Relaxed structures: Fm-3m Al(111) on P-3m1 SrMg2Sb2(0001)

19 cells of Al(111) on 7 of SrMg2Sb2(0001), with [2-53] along [5-4-10]; the film is strained by +1.7% and +1.7% in the plane and −1.2% along its normal. The learned potential PET-MAD placed the film on the substrate, for up to three pairs of terminations. DFT then relaxed up to 6 Å on each side of the interface, with the rest of the substrate held and the rest of the film rigid, and the same atoms of each slab alone.

The interface (Al114Mg42Sb42Sr21), relaxed in r2SCAN+rVV10:
219
Lattice="-2.3568 12.2463 0 -9.4272 -8.1642 0 0 0 48" pbc="T T F"
Mg -9.431 -2.718 6.517
Mg -4.717 -2.718 6.517
Mg -7.074 1.365 6.517
Mg -2.361 1.365 6.517
Mg -9.431 5.447 6.517
Mg -4.717 5.447 6.517
Mg -2.361 9.529 6.517
Sb -9.429 -5.441 7.072
Sb -7.072 -1.359 7.072
Sb -2.359 -1.359 7.072
Sb -9.429 2.724 7.072
Sb -4.715 2.724 7.072
Sb -7.072 6.806 7.072
Sb -2.359 6.806 7.072
Sr -9.425 -8.162 9.179
Sr -7.068 -4.08 9.179
Sr -9.425 0.002 9.179
Sr -4.711 0.002 9.179
Sr -7.068 4.084 9.179
Sr -2.354 4.084 9.179
Sr -4.711 8.166 9.179
Sb -9.427 -2.721 11.17
Sb -4.714 -2.721 11.17
Sb -7.07 1.361 11.17
Sb -2.357 1.361 11.17
Sb -9.427 5.443 11.17
Sb -4.714 5.443 11.17
Sb -2.357 9.525 11.17
Mg -9.427 -5.443 12.066
Mg -7.07 -1.361 12.066
Mg -2.357 -1.361 12.066
Mg -9.427 2.721 12.066
Mg -4.714 2.721 12.066
Mg -7.07 6.803 12.066
Mg -2.357 6.803 12.066
Mg -9.427 -2.721 14.07
Mg -4.714 -2.721 14.07
Mg -7.07 1.361 14.07
Mg -2.357 1.361 14.07
Mg -9.427 5.443 14.07
Mg -4.714 5.443 14.07
Mg -2.357 9.525 14.07
Sb -9.427 -5.443 14.967
Sb -7.07 -1.361 14.967
Sb -2.357 -1.361 14.967
Sb -9.427 2.721 14.967
Sb -4.714 2.721 14.967
Sb -7.07 6.803 14.967
Sb -2.357 6.803 14.967
Sr -7.07 -4.082 16.98
Sr -9.427 0 16.98
Sr -4.714 0 16.98
Sr 0 0 16.98
Sr -7.07 4.082 16.98
Sr -2.357 4.082 16.98
Sr -4.714 8.164 16.98
Sb -9.427 -2.721 18.994
Sb -4.714 -2.721 18.994
Sb -7.07 1.361 18.994
Sb -2.357 1.361 18.994
Sb -9.427 5.443 18.994
Sb -4.714 5.443 18.994
Sb -2.357 9.525 18.994
Mg -9.427 -5.443 19.891
Mg -7.07 -1.361 19.891
Mg -2.357 -1.361 19.891
Mg -9.427 2.721 19.891
Mg -4.714 2.721 19.891
Mg -7.07 6.803 19.891
Mg -2.357 6.803 19.891
Mg -9.427 -2.721 21.894
Mg -4.714 -2.721 21.894
Mg -7.07 1.361 21.894
Mg -2.357 1.361 21.894
Mg -9.427 5.443 21.894
Mg -4.714 5.443 21.894
Mg -2.357 9.525 21.894
Sb -9.427 -5.443 22.791
Sb -7.07 -1.361 22.791
Sb -2.357 -1.361 22.791
Sb -9.427 2.721 22.791
Sb -4.714 2.721 22.791
Sb -7.07 6.803 22.791
Sb -2.357 6.803 22.791
Sr -7.083 -4.086 24.771
Sr -9.433 -0.023 24.796
Sr -4.707 0.014 24.773
Sr -0.015 0.021 24.793
Sr -7.048 4.081 24.79
Sr -2.362 4.077 24.798
Sr -4.713 8.153 24.762
Sb -4.719 -2.719 26.66
Sb -9.363 5.448 26.847
Sb -4.701 5.454 26.808
Sb -2.39 9.565 26.831
Sb -9.444 -2.752 26.861
Sb -7.087 1.308 26.858
Sb -2.375 1.372 26.851
Mg -9.419 -5.494 27.629
Mg -7.022 -1.439 27.593
Mg -2.454 -1.379 27.601
Mg -9.432 2.723 27.58
Mg -4.747 2.758 27.647
Mg -2.342 6.822 27.614
Mg -7.018 6.893 27.597
Al -2.631 9.921 29.729
Al -7.211 0.745 29.777
Al -8.754 5.427 29.763
Al -1.817 2.415 30.014
Al -1.114 5.192 29.957
Al -5.76 -4.022 30.147
Al -5.13 -1.214 30.111
Al -3.852 4.389 30.071
Al -5.353 9.069 30.146
Al -9.106 -7.704 30.174
Al -7.846 -2.061 30.249
Al -9.933 -0.133 30.166
Al -6.641 3.533 30.166
Al -6.007 6.279 30.216
Al -8.443 -4.876 30.261
Al -2.362 -0.379 30.257
Al -4.509 1.536 30.262
Al -9.337 2.649 30.34
Al -3.261 7.172 30.277
Al -7.947 -6.488 32.457
Al -10.085 -4.538 32.452
Al -7.331 -3.662 32.513
Al -4.613 -2.819 32.463
Al -9.485 -1.747 32.464
Al -6.703 -0.859 32.456
Al -3.992 -0.047 32.507
Al -1.246 0.859 32.48
Al -8.802 1.027 32.488
Al -6.124 1.905 32.458
Al -3.373 2.781 32.459
Al -10.979 2.975 32.483
Al -8.201 3.877 32.491
Al -5.47 4.681 32.474
Al -2.735 5.55 32.467
Al -7.615 6.63 32.454
Al -4.892 7.496 32.504
Al -2.109 8.376 32.466
Al -4.22 10.263 32.459
Al -9.56 -6.124 34.752
Al -6.831 -5.265 34.752
Al -8.94 -3.331 34.752
Al -6.211 -2.472 34.752
Al -3.482 -1.613 34.752
Al -8.32 -0.538 34.752
Al -5.591 0.321 34.752
Al -2.862 1.18 34.752
Al -10.428 1.395 34.752
Al -7.699 2.255 34.752
Al -4.97 3.114 34.752
Al -2.241 3.973 34.752
Al -9.808 4.188 34.752
Al -7.079 5.048 34.752
Al -4.35 5.907 34.752
Al -1.621 6.766 34.752
Al -6.459 7.841 34.752
Al -3.73 8.7 34.752
Al -3.11 11.493 34.752
Al -9.064 -7.7 37.021
Al -8.444 -4.907 37.021
Al -5.715 -4.048 37.021
Al -7.823 -2.114 37.021
Al -5.094 -1.255 37.021
Al -2.365 -0.395 37.021
Al -9.932 -0.18 37.021
Al -7.203 0.679 37.021
Al -4.474 1.538 37.021
Al -1.745 2.398 37.021
Al -9.312 2.613 37.021
Al -6.583 3.472 37.021
Al -3.854 4.332 37.021
Al -1.125 5.191 37.021
Al -8.692 5.406 37.021
Al -5.963 6.265 37.021
Al -3.234 7.125 37.021
Al -5.343 9.058 37.021
Al -2.614 9.917 37.021
Al -7.942 -6.482 39.288
Al -10.051 -4.548 39.288
Al -7.322 -3.689 39.288
Al -4.593 -2.829 39.288
Al -9.431 -1.755 39.288
Al -6.702 -0.896 39.288
Al -3.973 -0.036 39.288
Al -1.244 0.823 39.288
Al -8.811 1.038 39.288
Al -6.082 1.897 39.288
Al -3.353 2.757 39.288
Al -10.919 2.972 39.288
Al -8.191 3.831 39.288
Al -5.462 4.69 39.288
Al -2.733 5.55 39.288
Al -7.57 6.624 39.288
Al -4.841 7.483 39.288
Al -2.113 8.343 39.288
Al -4.221 10.277 39.288
Al -9.551 -6.128 41.583
Al -6.822 -5.269 41.583
Al -8.93 -3.335 41.583
Al -6.201 -2.476 41.583
Al -3.473 -1.617 41.583
Al -8.31 -0.542 41.583
Al -5.581 0.317 41.583
Al -2.852 1.177 41.583
Al -10.419 1.391 41.583
Al -7.69 2.251 41.583
Al -4.961 3.11 41.583
Al -2.232 3.969 41.583
Al -9.799 4.184 41.583
Al -7.07 5.044 41.583
Al -4.341 5.903 41.583
Al -1.612 6.763 41.583
Al -6.449 7.837 41.583
Al -3.721 8.696 41.583
Al -3.1 11.489 41.583

The strained slab of Fm-3m Al(111) alone (Al114), relaxed in r2SCAN+rVV10:
114
Lattice="-2.3568 12.2463 0 -9.4272 -8.1642 0 0 0 25.6" pbc="T T F"
Al -9.095 -7.658 7.066
Al -8.475 -4.865 7.066
Al -5.746 -4.006 7.066
Al -7.855 -2.072 7.066
Al -5.126 -1.213 7.066
Al -2.397 -0.354 7.066
Al -9.963 -0.139 7.066
Al -7.235 0.721 7.066
Al -4.506 1.58 7.066
Al -1.777 2.439 7.066
Al -9.343 2.654 7.066
Al -6.614 3.514 7.066
Al -3.886 4.373 7.066
Al -1.157 5.232 7.066
Al -8.723 5.447 7.066
Al -5.994 6.307 7.066
Al -3.265 7.166 7.066
Al -5.374 9.1 7.066
Al -2.645 9.959 7.066
Al -7.969 -6.458 9.393
Al -10.078 -4.525 9.393
Al -7.349 -3.665 9.393
Al -4.62 -2.806 9.393
Al -9.457 -1.732 9.393
Al -6.729 -0.872 9.393
Al -3.999 -0.013 9.393
Al -1.271 0.847 9.394
Al -8.837 1.061 9.393
Al -6.108 1.921 9.393
Al -3.379 2.78 9.393
Al -10.946 2.995 9.394
Al -8.217 3.854 9.393
Al -5.488 4.714 9.393
Al -2.759 5.573 9.394
Al -7.597 6.647 9.393
Al -4.868 7.507 9.393
Al -2.139 8.366 9.393
Al -4.248 10.3 9.393
Al -9.578 -6.101 11.666
Al -6.849 -5.242 11.666
Al -8.958 -3.308 11.666
Al -6.229 -2.449 11.666
Al -3.5 -1.589 11.666
Al -8.337 -0.515 11.666
Al -5.609 0.345 11.666
Al -2.88 1.204 11.666
Al -10.446 1.419 11.666
Al -7.717 2.278 11.666
Al -4.988 3.137 11.666
Al -2.259 3.997 11.666
Al -9.826 4.212 11.666
Al -7.097 5.071 11.666
Al -4.368 5.93 11.666
Al -1.639 6.79 11.666
Al -6.477 7.864 11.666
Al -3.748 8.723 11.666
Al -3.128 11.516 11.666
Al -9.082 -7.676 13.935
Al -8.461 -4.883 13.935
Al -5.732 -4.024 13.935
Al -7.841 -2.09 13.935
Al -5.112 -1.231 13.935
Al -2.383 -0.372 13.935
Al -9.95 -0.157 13.935
Al -7.221 0.703 13.935
Al -4.492 1.562 13.935
Al -1.763 2.421 13.935
Al -9.33 2.636 13.935
Al -6.601 3.496 13.935
Al -3.872 4.355 13.935
Al -1.143 5.214 13.935
Al -8.71 5.429 13.935
Al -5.981 6.289 13.935
Al -3.252 7.148 13.935
Al -5.36 9.082 13.935
Al -2.631 9.941 13.935
Al -7.96 -6.458 16.202
Al -10.069 -4.524 16.202
Al -7.34 -3.665 16.202
Al -4.611 -2.806 16.202
Al -9.449 -1.731 16.202
Al -6.72 -0.872 16.202
Al -3.991 -0.013 16.202
Al -1.262 0.847 16.202
Al -8.829 1.062 16.202
Al -6.1 1.921 16.202
Al -3.371 2.78 16.202
Al -10.937 2.995 16.202
Al -8.209 3.855 16.202
Al -5.48 4.714 16.202
Al -2.751 5.573 16.202
Al -7.588 6.648 16.202
Al -4.859 7.507 16.202
Al -2.131 8.366 16.202
Al -4.239 10.3 16.202
Al -9.569 -6.105 18.497
Al -6.84 -5.245 18.497
Al -8.948 -3.312 18.497
Al -6.219 -2.452 18.497
Al -3.49 -1.593 18.497
Al -8.328 -0.519 18.497
Al -5.599 0.341 18.497
Al -2.87 1.2 18.497
Al -10.437 1.415 18.497
Al -7.708 2.274 18.497
Al -4.979 3.134 18.497
Al -2.25 3.993 18.497
Al -9.816 4.208 18.497
Al -7.088 5.067 18.497
Al -4.359 5.927 18.497
Al -1.63 6.786 18.497
Al -6.467 7.86 18.497
Al -3.739 8.72 18.497
Al -3.118 11.513 18.497
